Crystal record: CsScSe2 (R-3m)

CsScSe2 was modelled from CsLaSe2 (R-3m; itself a constructed crystal) by replacing La by Sc.

How was it computed?
We optimised the atoms and lattice with plane-wave r2SCAN in VASP, keeping the symmetry. We then ran the hybrid HSE06 (VASP) on the result. For comparison we relaxed it with PBEsol (VASP).

Computing times, on virtual CPUs of a shared Intel Xeon server
Method | k-points | One run
r2SCAN (VASP) | 8×8×8 | 2.5 min on 1 CPU
PBEsol (VASP) | 8×8×8 | 50 s on 1 CPU
LAK (VASP) | 8×8×8 | 3.2 min on 1 CPU
r2SCAN-L (VASP) | 8×8×8 | 56 s on 2 CPUs
HSE06 (VASP) | 4×4×4 | 5.3 min on 2 CPUs
HSE03 (VASP) | 4×4×4 | 5.1 min on 2 CPUs
One run is the wall time to compute the 4-atom cell from scratch, at fixed geometry with those k-points, plus any analysis of its bands, orbitals and charges, which differs between methods.

For the thermal conductivity, force constants were fitted to randomly displaced supercells, with k-meshes of their own, for the phonons' Boltzmann equation with three-phonon, four-phonon and isotope scattering. The crystal is perfect, ordered and at its 0 K volume, and conduction and scattering by electrons are left out. With r2SCAN or PBEsol, half of about 90 measured crystals came within a fifth and nine in ten within a factor of 2, not counting the softest and most anharmonic, for which no value is given. Where no program gave Born charges under r2SCAN, PBEsol's were used, which in eleven tests changed a value by up to 4%. A learned potential lacks long-range dipole forces, and is typically 10 to 25% from DFT.

What does the calculation predict?
Property | Method and value
Band gap (eV) | r2SCAN gives 1.69, HSE06 gives 2.24, PBEsol gives 1.15
Formation energy (eV/atom) | r2SCAN gives −1.841, PBEsol gives −1.597
Volume per atom (Å³) | r2SCAN gives 29.39, PBEsol gives 28.18
Mean lattice thermal conductivity at 300 K (W/(m K)) | r2SCAN gives 2.81, PBEsol gives 2.60
Mean static permittivity | PBEsol gives 15.9

In r2SCAN the gap is indirect; the valence edge is mainly Se p; the conduction edge is mainly Sc d.

What is known of its stability?
At 0 K, r2SCAN finds no imaginary vibration at the zone centre.

Where are the atoms?
Trigonal, R-3m (No. 166, hexagonal axes), with a = 4.049 Å, c = 24.839 Å
Se 6c (0, 0, 0.2256)
Cs 3a (0, 0, 0)
Sc 3b (0, 0, 1/2)